Relaxed structures from a DFT study of the etch step (*Ge)2GeF2 + HF(g) → (*Ge)GeF3 + *GeH (HF breaking the Ge-Ge back bond; once the site has reacted with 1 HF) on Ge(111), with one H on each top Ge atom

They can include metastable forms, forms that only their symmetry keeps from distorting, and reference structures, such as a clean host or a free molecule. Many lattices were held, and may come from another functional. Learned potentials proposed many of the starting structures, and made any amorphous part.

A slab (2 F, 54 Ge and 18 H atoms), relaxed in r2SCAN+rVV10 with the first 27 atoms held:
74
Lattice="11.9997 0 0 -5.9999 10.3921 0 0 0 25" pbc="T T F"
H 0 0 6
H 4 0 6
H 8 0 6
H -2 3.464 6
H 2 3.464 6
H 6 3.464 6
H -4 6.928 6
H 0 6.928 6
H 4 6.928 6
Ge 0 0 7.541
Ge 4 0 7.541
Ge 8 0 7.541
Ge -2 3.464 7.541
Ge 2 3.464 7.541
Ge 6 3.464 7.541
Ge -4 6.928 7.541
Ge 0 6.928 7.541
Ge 4 6.928 7.541
Ge 0 2.309 8.358
Ge 4 2.309 8.358
Ge 8 2.309 8.358
Ge -2 5.773 8.358
Ge 2 5.773 8.358
Ge 6 5.773 8.358
Ge -4 9.237 8.358
Ge 0 9.237 8.358
Ge 4 9.237 8.358
Ge 3.995 2.238 10.751
Ge -0.009 2.311 10.798
Ge 8.003 2.316 10.797
Ge -2.002 5.781 10.797
Ge 2.004 5.762 10.798
Ge 5.99 5.767 10.799
Ge -4.025 9.22 10.813
Ge 0.02 9.22 10.81
Ge 3.998 9.247 10.816
Ge 3.999 4.532 11.5
Ge 1.987 1.147 11.607
Ge 6.008 1.149 11.599
Ge 9.996 1.164 11.645
Ge -0.002 4.624 11.615
Ge 7.999 4.628 11.616
Ge -2.001 8.091 11.618
Ge 2.029 8.065 11.671
Ge 5.968 8.069 11.678
Ge 3.999 4.514 13.901
Ge 2.016 1.234 14.039
Ge 5.981 1.233 14.03
H 4.004 6.061 14.015
Ge 9.997 1.184 14.093
Ge -0.011 4.66 14.059
Ge 8.006 4.663 14.06
Ge -2.002 8.137 14.06
Ge 1.926 8.173 14.135
Ge 6.069 8.181 14.146
Ge 4.002 0.063 14.834
Ge 2.002 3.534 14.837
Ge 5.998 3.529 14.834
Ge 0.051 0.111 14.883
Ge 7.945 0.104 14.869
Ge -2.001 3.501 14.857
Ge -3.966 6.958 14.886
Ge -0.035 6.956 14.883
Ge 3.997 7.609 15.323
H 4.009 0.063 16.383
H 7.884 0.147 16.409
H 0.112 0.153 16.423
H -1.997 3.514 16.406
H 2.077 3.534 16.379
H 5.926 3.523 16.377
F 3.997 6.245 16.435
H -3.932 6.936 16.432
H -0.058 6.934 16.43
F 3.993 8.845 16.599

A slab (3 F, 54 Ge and 19 H atoms), relaxed in r2SCAN+rVV10 with the first 27 atoms held:
76
Lattice="11.9997 0 0 -5.9999 10.3921 0 0 0 25" pbc="T T F"
H 0 0 6
H 4 0 6
H 8 0 6
H -2 3.464 6
H 2 3.464 6
H 6 3.464 6
H -4 6.928 6
H 0 6.928 6
H 4 6.928 6
Ge 0 0 7.541
Ge 4 0 7.541
Ge 8 0 7.541
Ge -2 3.464 7.541
Ge 2 3.464 7.541
Ge 6 3.464 7.541
Ge -4 6.928 7.541
Ge 0 6.928 7.541
Ge 4 6.928 7.541
Ge 0 2.309 8.358
Ge 4 2.309 8.358
Ge 8 2.309 8.358
Ge -2 5.773 8.358
Ge 2 5.773 8.358
Ge 6 5.773 8.358
Ge -4 9.237 8.358
Ge 0 9.237 8.358
Ge 4 9.237 8.358
Ge 3.995 2.236 10.752
Ge -0.003 2.313 10.798
Ge 8.004 2.315 10.799
Ge -2.001 5.777 10.796
Ge 2.007 5.768 10.798
Ge 5.993 5.762 10.803
Ge -4.034 9.214 10.815
Ge 0.022 9.228 10.799
Ge 4.008 9.248 10.817
Ge 4.001 4.53 11.501
Ge 1.987 1.141 11.606
Ge 6.009 1.152 11.601
Ge 10.002 1.166 11.645
Ge 0.003 4.626 11.615
Ge 8.001 4.625 11.627
Ge -1.995 8.094 11.592
Ge 2.029 8.077 11.654
Ge 5.965 8.055 11.708
Ge 4.003 4.516 13.904
Ge 2.01 1.225 14.04
Ge 5.98 1.254 14.031
H 3.997 6.065 14.006
Ge -1.96 8.156 14.022
Ge 10.003 1.188 14.094
Ge 0.008 4.672 14.059
Ge 8.019 4.654 14.078
Ge 1.938 8.21 14.105
Ge 6.054 8.153 14.198
Ge 4.007 0.069 14.827
Ge 2.009 3.526 14.839
Ge -3.914 6.974 14.837
Ge 0.045 0.1 14.895
Ge 7.942 0.125 14.865
Ge -1.977 3.504 14.862
Ge 5.997 3.543 14.853
Ge -0.005 6.975 14.867
Ge 3.942 7.583 15.35
H 4.016 0.042 16.376
H 7.887 0.138 16.406
H 0.101 0.166 16.435
H -1.971 3.513 16.411
H 2.081 3.522 16.38
H 5.916 3.497 16.39
F 3.589 6.217 16.391
H -3.738 6.99 16.393
H -0.043 6.976 16.413
F 3.991 8.803 16.635
H 6.982 6.368 17.229
F 6.118 6.04 17.351

A slab (3 F, 54 Ge and 19 H atoms), relaxed in r2SCAN+rVV10 with the first 27 atoms held:
76
Lattice="11.9997 0 0 -5.9999 10.3921 0 0 0 25" pbc="T T F"
H 0 0 6
H 4 0 6
H 8 0 6
H -2 3.464 6
H 2 3.464 6
H 6 3.464 6
H -4 6.928 6
H 0 6.928 6
H 4 6.928 6
Ge 0 0 7.541
Ge 4 0 7.541
Ge 8 0 7.541
Ge -2 3.464 7.541
Ge 2 3.464 7.541
Ge 6 3.464 7.541
Ge -4 6.928 7.541
Ge 0 6.928 7.541
Ge 4 6.928 7.541
Ge 0 2.309 8.358
Ge 4 2.309 8.358
Ge 8 2.309 8.358
Ge -2 5.773 8.358
Ge 2 5.773 8.358
Ge 6 5.773 8.358
Ge -4 9.237 8.358
Ge 0 9.237 8.358
Ge 4 9.237 8.358
Ge -0.008 2.312 10.796
Ge 4.005 2.261 10.761
Ge 8.002 2.312 10.799
Ge 2.007 5.749 10.805
Ge -2.004 5.777 10.794
Ge 5.999 5.772 10.794
Ge -3.991 9.245 10.78
Ge 0.043 9.212 10.835
Ge 4.017 9.244 10.817
Ge 4.008 4.553 11.537
Ge 6.008 1.148 11.611
Ge 1.995 1.159 11.6
Ge 9.997 1.161 11.643
Ge -0.009 4.621 11.618
Ge 7.997 4.624 11.618
Ge -1.998 8.089 11.601
Ge 6.023 8.09 11.607
Ge 2.072 8.037 11.714
Ge 3.939 4.553 13.943
Ge 1.972 1.215 14.032
Ge 5.934 1.243 14.045
Ge -2.076 8.133 14.031
Ge 6.085 8.214 14.036
Ge 9.97 1.177 14.091
Ge -0.049 4.647 14.059
Ge 7.963 4.657 14.062
H 3.851 6.065 14.176
Ge 1.824 8.177 14.214
H 4.789 7.521 14.481
Ge 3.958 0.049 14.832
Ge 1.958 3.502 14.834
Ge 5.942 3.545 14.845
Ge 0.007 0.087 14.874
Ge 7.909 0.132 14.893
Ge 9.954 3.493 14.857
Ge -0.16 6.94 14.884
Ge 7.972 6.959 14.863
Ge 3.2 7.55 16.176
H 3.971 0.027 16.381
H 0.11 0.118 16.409
H 7.893 0.158 16.439
H 2.018 3.492 16.378
H 5.911 3.523 16.388
H 9.963 3.504 16.405
H -0.238 6.904 16.422
H -3.997 6.974 16.408
F 4.108 6.13 16.616
F 4.258 8.815 16.743
F 2.024 7.547 17.459

A slab (3 F, 54 Ge and 19 H atoms), relaxed in r2SCAN+rVV10 with the first 27 atoms held:
76
Lattice="11.9997 0 0 -5.9999 10.3921 0 0 0 25" pbc="T T F"
H 0 0 6
H 4 0 6
H 8 0 6
H -2 3.464 6
H 2 3.464 6
H 6 3.464 6
H -4 6.928 6
H 0 6.928 6
H 4 6.928 6
Ge 0 0 7.541
Ge 4 0 7.541
Ge 8 0 7.541
Ge -2 3.464 7.541
Ge 2 3.464 7.541
Ge 6 3.464 7.541
Ge -4 6.928 7.541
Ge 0 6.928 7.541
Ge 4 6.928 7.541
Ge 0 2.309 8.358
Ge 4 2.309 8.358
Ge 8 2.309 8.358
Ge -2 5.773 8.358
Ge 2 5.773 8.358
Ge 6 5.773 8.358
Ge -4 9.237 8.358
Ge 0 9.237 8.358
Ge 4 9.237 8.358
Ge 3.998 2.237 10.751
Ge -0.006 2.312 10.797
Ge 8.004 2.314 10.795
Ge -2 5.781 10.796
Ge 2.003 5.767 10.798
Ge 5.994 5.768 10.8
Ge -4.025 9.215 10.814
Ge 0.016 9.223 10.812
Ge 4.003 9.243 10.817
Ge 4.001 4.534 11.492
Ge 1.99 1.144 11.602
Ge 6.011 1.15 11.605
Ge 9.999 1.162 11.636
Ge 0 4.625 11.615
Ge 8.002 4.625 11.613
Ge -2.001 8.088 11.623
Ge 2.028 8.07 11.668
Ge 5.971 8.065 11.697
Ge 4.007 4.502 13.893
Ge 2.024 1.234 14.033
Ge 5.978 1.231 14.038
H 4.011 6.059 13.992
Ge 10.003 1.189 14.08
Ge -0.003 4.663 14.059
Ge 8.013 4.666 14.054
Ge -2.003 8.132 14.065
Ge 1.921 8.185 14.132
Ge 6.089 8.181 14.172
Ge 4 0.057 14.842
Ge 2.007 3.532 14.836
Ge 6.009 3.53 14.836
Ge 0.052 0.123 14.878
Ge 7.954 0.114 14.869
Ge -1.996 3.504 14.853
Ge -3.953 6.947 14.914
Ge -0.032 6.958 14.887
Ge 3.992 7.559 15.28
H 4.003 0.061 16.39
H 7.907 0.148 16.41
H 0.098 0.21 16.415
H -1.993 3.51 16.401
H 2.087 3.532 16.378
H 5.932 3.533 16.377
F 3.961 6.212 16.411
H -0.048 6.937 16.433
H -3.896 6.901 16.452
F 3.991 8.774 16.637
H 5.354 8.517 17.518
F 6.24 8.304 17.758

A slab (3 F, 54 Ge and 19 H atoms), relaxed in r2SCAN+rVV10 with the first 27 atoms held:
76
Lattice="11.9997 0 0 -5.9999 10.3921 0 0 0 25" pbc="T T F"
H 0 0 6
H 4 0 6
H 8 0 6
H -2 3.464 6
H 2 3.464 6
H 6 3.464 6
H -4 6.928 6
H 0 6.928 6
H 4 6.928 6
Ge 0 0 7.541
Ge 4 0 7.541
Ge 8 0 7.541
Ge -2 3.464 7.541
Ge 2 3.464 7.541
Ge 6 3.464 7.541
Ge -4 6.928 7.541
Ge 0 6.928 7.541
Ge 4 6.928 7.541
Ge 0 2.309 8.358
Ge 4 2.309 8.358
Ge 8 2.309 8.358
Ge -2 5.773 8.358
Ge 2 5.773 8.358
Ge 6 5.773 8.358
Ge -4 9.237 8.358
Ge 0 9.237 8.358
Ge 4 9.237 8.358
Ge 4 2.244 10.753
Ge -0.003 2.311 10.797
Ge 8.008 2.314 10.796
Ge -1.999 5.783 10.794
Ge 2.002 5.768 10.798
Ge 5.994 5.766 10.799
Ge -4.017 9.221 10.812
Ge 0.016 9.225 10.811
Ge 4 9.247 10.815
Ge 3.999 4.54 11.503
Ge 1.994 1.148 11.604
Ge 6.012 1.152 11.601
Ge 10.003 1.162 11.644
Ge -0.001 4.624 11.611
Ge 8.005 4.627 11.61
Ge -1.998 8.088 11.626
Ge 2.026 8.071 11.67
Ge 5.974 8.069 11.672
Ge 4.003 4.503 13.906
Ge 2.025 1.232 14.035
Ge 5.983 1.232 14.031
Ge 10.003 1.184 14.093
Ge -0.003 4.656 14.052
Ge 8.009 4.656 14.05
H 4.002 6.053 14.051
Ge -1.997 8.135 14.068
Ge 1.914 8.183 14.135
Ge 6.088 8.184 14.137
Ge 4.006 0.063 14.841
Ge 2.001 3.525 14.841
Ge 6.009 3.524 14.838
Ge 0.059 0.113 14.881
Ge 7.949 0.112 14.878
Ge -1.996 3.503 14.854
Ge -3.961 6.948 14.888
Ge -0.033 6.947 14.888
Ge 4 7.63 15.289
H 4.011 0.065 16.388
H 7.888 0.149 16.418
H 0.121 0.152 16.421
H -1.993 3.518 16.402
H 2.061 3.523 16.381
H 5.956 3.519 16.377
H -3.936 6.923 16.434
H -0.049 6.925 16.434
F 4.002 6.275 16.458
F 4 8.848 16.581
H 4.017 4.978 17.514
F 4.025 4.167 17.981

A slab (3 F, 54 Ge and 19 H atoms), relaxed in r2SCAN+rVV10 with the first 27 atoms held:
76
Lattice="11.9997 0 0 -5.9999 10.3921 0 0 0 25" pbc="T T F"
H 0 0 6
H 4 0 6
H 8 0 6
H -2 3.464 6
H 2 3.464 6
H 6 3.464 6
H -4 6.928 6
H 0 6.928 6
H 4 6.928 6
Ge 0 0 7.541
Ge 4 0 7.541
Ge 8 0 7.541
Ge -2 3.464 7.541
Ge 2 3.464 7.541
Ge 6 3.464 7.541
Ge -4 6.928 7.541
Ge 0 6.928 7.541
Ge 4 6.928 7.541
Ge 0 2.309 8.358
Ge 4 2.309 8.358
Ge 8 2.309 8.358
Ge -2 5.773 8.358
Ge 2 5.773 8.358
Ge 6 5.773 8.358
Ge -4 9.237 8.358
Ge 0 9.237 8.358
Ge 4 9.237 8.358
Ge 4.002 2.245 10.753
Ge -0.004 2.317 10.798
Ge 8.006 2.313 10.796
Ge -1.997 5.776 10.797
Ge 2.001 5.77 10.801
Ge 5.995 5.765 10.799
Ge -4.018 9.221 10.804
Ge 0.021 9.222 10.811
Ge 3.996 9.247 10.816
Ge 3.999 4.543 11.504
Ge 1.994 1.147 11.593
Ge 6.012 1.15 11.602
Ge 10.003 1.164 11.641
Ge 0.002 4.625 11.632
Ge 8.003 4.625 11.616
Ge -1.999 8.088 11.608
Ge 2.027 8.068 11.684
Ge 5.975 8.071 11.661
Ge 4.006 4.504 13.908
Ge 2.034 1.235 14.019
Ge 5.989 1.224 14.033
Ge -1.986 8.132 14.044
Ge 10.005 1.184 14.088
Ge 0.003 4.661 14.082
Ge 8.013 4.659 14.059
H 4.007 6.052 14.062
Ge 6.111 8.2 14.118
Ge 1.921 8.169 14.157
Ge 4.006 0.054 14.827
Ge 2.011 3.517 14.846
Ge 6.009 3.52 14.834
Ge 0.069 0.124 14.867
Ge 7.958 0.105 14.878
Ge -1.994 3.499 14.861
Ge -3.949 6.957 14.878
Ge -0.042 6.955 14.914
Ge 4.042 7.646 15.28
H 4.003 0.053 16.375
H 0.135 0.153 16.407
H 7.9 0.163 16.418
H -2.005 3.502 16.408
H 2.098 3.468 16.382
H 5.941 3.517 16.377
H -3.926 6.946 16.424
H -0.128 6.976 16.449
F 4.158 6.289 16.459
F 4.021 8.857 16.578
H 2.789 5.984 17.247
F 1.89 5.85 17.5

A slab (3 F, 54 Ge and 19 H atoms), relaxed in r2SCAN+rVV10 with the first 27 atoms held:
76
Lattice="11.9997 0 0 -5.9999 10.3921 0 0 0 25" pbc="T T F"
H 0 0 6
H 4 0 6
H 8 0 6
H -2 3.464 6
H 2 3.464 6
H 6 3.464 6
H -4 6.928 6
H 0 6.928 6
H 4 6.928 6
Ge 0 0 7.541
Ge 4 0 7.541
Ge 8 0 7.541
Ge -2 3.464 7.541
Ge 2 3.464 7.541
Ge 6 3.464 7.541
Ge -4 6.928 7.541
Ge 0 6.928 7.541
Ge 4 6.928 7.541
Ge 0 2.309 8.358
Ge 4 2.309 8.358
Ge 8 2.309 8.358
Ge -2 5.773 8.358
Ge 2 5.773 8.358
Ge 6 5.773 8.358
Ge -4 9.237 8.358
Ge 0 9.237 8.358
Ge 4 9.237 8.358
Ge 0.016 2.314 10.793
Ge 4.008 2.291 10.778
Ge 8.014 2.317 10.795
Ge -1.991 5.773 10.798
Ge 2.008 5.776 10.793
Ge 6.002 5.753 10.816
Ge -4.041 9.211 10.837
Ge 3.978 9.245 10.806
Ge -0.034 9.257 10.762
Ge 1.949 8.108 11.545
Ge 2.013 1.147 11.605
Ge 6.019 1.157 11.601
Ge 10.018 1.165 11.614
Ge 0.017 4.621 11.617
Ge 4.004 4.587 11.6
Ge 8.016 4.621 11.638
Ge -2.001 8.082 11.609
Ge 5.928 8.043 11.717
Ge 2.094 1.207 14.035
Ge 6.08 1.151 14.033
Ge 4.092 4.489 14.029
Ge -1.884 8.101 14.042
Ge 1.983 8.165 13.95
Ge 10.059 1.185 14.055
Ge 0.065 4.639 14.06
Ge 8.047 4.631 14.085
H 3.315 7.468 14.201
Ge 6.182 8.194 14.221
H 4.155 5.97 14.45
Ge 4.077 0.017 14.831
Ge 8.069 0.015 14.832
Ge 0.103 6.944 14.846
Ge 0.103 0.143 14.886
Ge 6.088 3.416 14.873
Ge -1.936 3.49 14.852
Ge 2.059 3.49 14.864
Ge -3.828 6.938 14.888
Ge 4.971 7.347 16.212
H 4.065 0.016 16.379
H 0.108 0.229 16.424
H 6.066 3.316 16.408
H -1.935 3.472 16.4
H 2.059 3.457 16.409
H -3.784 6.931 16.433
H 0.104 6.976 16.389
H 2.042 10.363 16.377
F 3.285 7.266 16.641
F 5.535 5.789 16.758
F 5.559 8.361 17.498

A slab (3 F, 54 Ge and 19 H atoms), relaxed in r2SCAN+rVV10 with the first 27 atoms held:
76
Lattice="11.9997 0 0 -5.9999 10.3921 0 0 0 25" pbc="T T F"
H 0 0 6
H 4 0 6
H 8 0 6
H -2 3.464 6
H 2 3.464 6
H 6 3.464 6
H -4 6.928 6
H 0 6.928 6
H 4 6.928 6
Ge 0 0 7.541
Ge 4 0 7.541
Ge 8 0 7.541
Ge -2 3.464 7.541
Ge 2 3.464 7.541
Ge 6 3.464 7.541
Ge -4 6.928 7.541
Ge 0 6.928 7.541
Ge 4 6.928 7.541
Ge 0 2.309 8.358
Ge 4 2.309 8.358
Ge 8 2.309 8.358
Ge -2 5.773 8.358
Ge 2 5.773 8.358
Ge 6 5.773 8.358
Ge -4 9.237 8.358
Ge 0 9.237 8.358
Ge 4 9.237 8.358
Ge 0.015 2.316 10.794
Ge 4.005 2.289 10.778
Ge 8.013 2.316 10.795
Ge 5.998 5.749 10.815
Ge -1.991 5.772 10.799
Ge 2.009 5.78 10.795
Ge -4.041 9.208 10.838
Ge 3.979 9.245 10.807
Ge -0.034 9.255 10.764
Ge 2.01 1.146 11.605
Ge 6.016 1.157 11.599
Ge 10.018 1.165 11.614
Ge 0.018 4.624 11.62
Ge 4 4.585 11.603
Ge 8.015 4.62 11.637
Ge -2.001 8.081 11.615
Ge 1.951 8.11 11.552
Ge 5.927 8.039 11.716
Ge 2.094 1.204 14.038
Ge 6.074 1.157 14.031
Ge 4.084 4.497 14.033
Ge -1.881 8.099 14.05
Ge 1.983 8.172 13.958
Ge 10.055 1.186 14.054
Ge 0.061 4.637 14.065
Ge 8.045 4.633 14.084
H 3.319 7.485 14.218
Ge 6.183 8.193 14.22
H 4.131 5.979 14.451
Ge 4.077 0.017 14.836
Ge 8.061 0.024 14.836
Ge 0.1 0.143 14.884
Ge 6.082 3.423 14.874
Ge -1.941 3.49 14.854
Ge 2.056 3.486 14.865
Ge -3.829 6.937 14.891
Ge 0.107 6.942 14.851
Ge 4.986 7.364 16.225
H 4.066 0.018 16.384
H 0.097 0.224 16.423
H 6.069 3.32 16.409
H -1.941 3.47 16.403
H 2.057 3.453 16.411
H -3.798 6.921 16.436
H 0.106 6.973 16.395
H 2.035 10.378 16.38
F 3.305 7.426 16.676
F 5.425 5.765 16.763
F 5.686 8.314 17.503
